Relaxed surfaces of NaYS4 (P4/nbm)

Miller indices refer to the conventional cell with roughly a = 5.8 Å, c = 7.1 Å. A slab's termination, or an adsorbate's site, needn't be the most stable one. Unless it was free, the lattice is the bulk crystal's, which may come from another functional.

A (001) slab (4 Na, 16 S and 4 Y atoms), relaxed in r2SCAN+rVV10:
24
Lattice="5.845 0 0 0 5.845 0 0 0 29.5989" pbc="T T F"
Na 4.384 4.384 7.97
S 3.668 0.694 9.572
S 5.099 2.229 9.572
S 2.229 3.668 9.572
S 0.694 5.099 9.572
Y 1.461 1.461 11.134
Y 4.384 4.384 11.3
S 5.153 0.747 12.872
S 3.614 2.176 12.872
S 0.747 3.614 12.872
S 2.176 5.153 12.872
Na 1.461 1.461 14.781
Na 4.384 4.384 14.818
S 3.669 0.692 16.727
S 5.098 2.231 16.727
S 2.231 3.669 16.727
S 0.692 5.098 16.727
Y 1.461 1.461 18.299
Y 4.384 4.384 18.464
S 5.151 0.746 20.027
S 3.616 2.177 20.027
S 0.746 3.616 20.027
S 2.177 5.151 20.027
Na 1.461 1.461 21.629

A (001) slab (4 Na, 16 S and 4 Y atoms), relaxed in r2SCAN+rVV10 with the first 12 atoms held:
24
Lattice="5.845 0 0 0 5.845 0 0 0 27.6786" pbc="T T F"
S 5.126 0.719 10.959
S 3.642 2.203 10.959
S 0.719 3.642 10.959
S 2.203 5.126 10.959
Na 1.461 1.461 12.879
Na 4.384 4.384 12.879
S 3.642 0.719 14.799
S 5.126 2.203 14.799
S 2.203 3.642 14.799
S 0.719 5.126 14.799
Y 1.461 1.461 16.454
Y 4.384 4.384 16.454
S 3.654 0.731 7.649
S 5.114 2.191 7.649
S 2.191 3.654 7.649
S 0.731 5.114 7.649
Y 1.461 1.461 9.217
Y 4.384 4.384 9.217
S 5.131 0.714 18.163
S 3.636 2.209 18.163
S 0.714 3.636 18.163
S 2.209 5.131 18.163
Na 1.461 1.461 19.936
Na 4.384 4.384 19.936

A (110) slab (6 Na, 24 S and 6 Y atoms), relaxed in r2SCAN+rVV10:
36
Lattice="7.1494 0 0 0 8.266 0 0 0 27.699" pbc="T T F"
S 3.969 2.066 7.773
S 3.181 6.199 7.773
S 2.031 2.068 8.565
S 5.118 6.201 8.565
Y 3.574 0 9.683
Y 3.575 4.133 9.683
Na 0 0 9.999
Na 0 4.133 9.999
S 5.224 2.066 10.609
S 1.925 6.199 10.609
S 1.943 1.021 11.834
S 1.943 3.111 11.834
S 5.207 5.154 11.834
S 5.206 7.244 11.834
S 5.282 2.066 12.749
S 1.867 6.199 12.749
Na 0.001 0 13.85
Y 3.575 0 13.85
Na -0.001 4.133 13.85
Y 3.575 4.133 13.85
S 1.867 2.067 14.95
S 5.282 6.2 14.95
S 5.206 1.022 15.865
S 5.207 3.112 15.865
S 1.943 5.155 15.865
S 1.943 7.245 15.865
S 1.925 2.067 17.09
S 5.224 6.2 17.09
Na 0 0 17.7
Na 0 4.133 17.7
Y 3.574 0 18.016
Y 3.575 4.133 18.016
S 5.118 2.065 19.134
S 2.031 6.198 19.134
S 3.181 2.067 19.926
S 3.969 6.2 19.926

A (111) slab (6 Na, 24 S and 6 Y atoms), relaxed in r2SCAN+rVV10:
36
Lattice="8.266 0 0 4.133 8.2581 0 0 0 26.0344" pbc="T T F"
S 2 1.62 7.691
S 9.805 3.657 7.689
Na 5.59 6.245 8.172
S 3.306 4.472 8.425
S 6.392 3.85 9.131
S 6.254 0.237 9.382
Y 4.25 2.153 9.531
Y 8.304 2.075 9.587
S 7.286 7.878 10.376
S 5.189 7.84 10.45
S 2.133 3.056 11.149
Na 8.123 5.164 11.164
S 10.358 7.396 11.185
Na 4.15 5.154 11.259
S 5.195 2.472 12.146
S 7.28 2.454 12.215
S 2.073 1.952 12.945
Y 4.156 0 12.984
Y 12.376 8.242 13.05
S 6.193 6.29 13.089
S 9.252 5.788 13.82
S 3.071 5.77 13.889
S 6.174 0.847 14.849
Na 4.116 3.088 14.776
Na 8.409 3.078 14.87
S 6.133 5.186 14.885
S 3.077 0.402 15.584
S 0.98 0.364 15.659
Y 8.228 6.167 16.447
Y 4.016 6.089 16.503
S 10.278 8.005 16.652
S 10.14 4.393 16.904
S 4.96 3.77 17.609
Na 2.676 1.998 17.863
S 6.727 4.585 18.346
S 6.266 6.622 18.343

A (103) slab (10 Na, 40 S and 10 Y atoms), relaxed in r2SCAN+rVV10:
60
Lattice="5.845 0 0 0 18.9364 0 0 0 29.644" pbc="T T F"
Na 1.466 18.027 7.82
S 0.557 3.132 8.161
S 2.046 1.722 8.63
S 5.103 0.184 9.147
S 3.558 17.801 9.659
Y 4.374 2.679 9.863
Na 1.455 12.265 10.019
S 0.752 16.45 10.144
S 2.147 14.972 10.695
Y 1.446 0.181 11.003
S 2.374 4.2 11.158
S 5.156 13.572 11.25
S 0.743 2.946 11.696
S 3.606 12.255 11.79
Y 4.382 16.235 11.855
S 3.713 1.411 12.224
Na 1.534 6.634 12.309
S 0.77 10.867 12.387
S 5.115 18.88 12.756
S 2.149 9.415 13.036
Y 1.461 13.558 13.099
S 2.24 17.559 13.234
Na 4.317 3.963 13.373
S 5.196 8.068 13.647
S 0.697 16.224 13.74
Y 4.385 10.742 14.082
S 3.621 6.806 14.242
Na 1.449 1.385 14.339
S 3.677 14.882 14.252
S 0.754 5.478 14.808
S 5.091 13.445 14.836
Na 4.396 17.538 15.305
S 2.168 4.04 15.392
S 2.224 12.116 15.402
Y 1.46 8.181 15.562
S 5.148 2.699 15.904
S 0.648 10.855 15.997
Na 1.527 14.959 16.271
S 3.605 1.363 16.41
Y 4.384 5.365 16.545
S 3.696 9.508 16.608
S 0.73 0.042 16.888
S 5.075 8.056 17.257
Na 4.31 12.289 17.335
S 2.132 17.512 17.42
Y 1.463 2.688 17.789
S 2.239 6.668 17.854
S 5.102 15.976 17.948
S 0.689 5.351 18.394
S 3.471 14.723 18.486
Y 4.399 18.742 18.641
S 3.698 3.95 18.949
S 5.093 2.472 19.5
Na 4.39 6.657 19.625
Y 1.471 16.244 19.781
S 2.287 1.121 19.985
S 0.742 18.738 20.497
S 3.799 17.2 21.014
S 5.288 15.79 21.483
Na 4.379 0.896 21.824
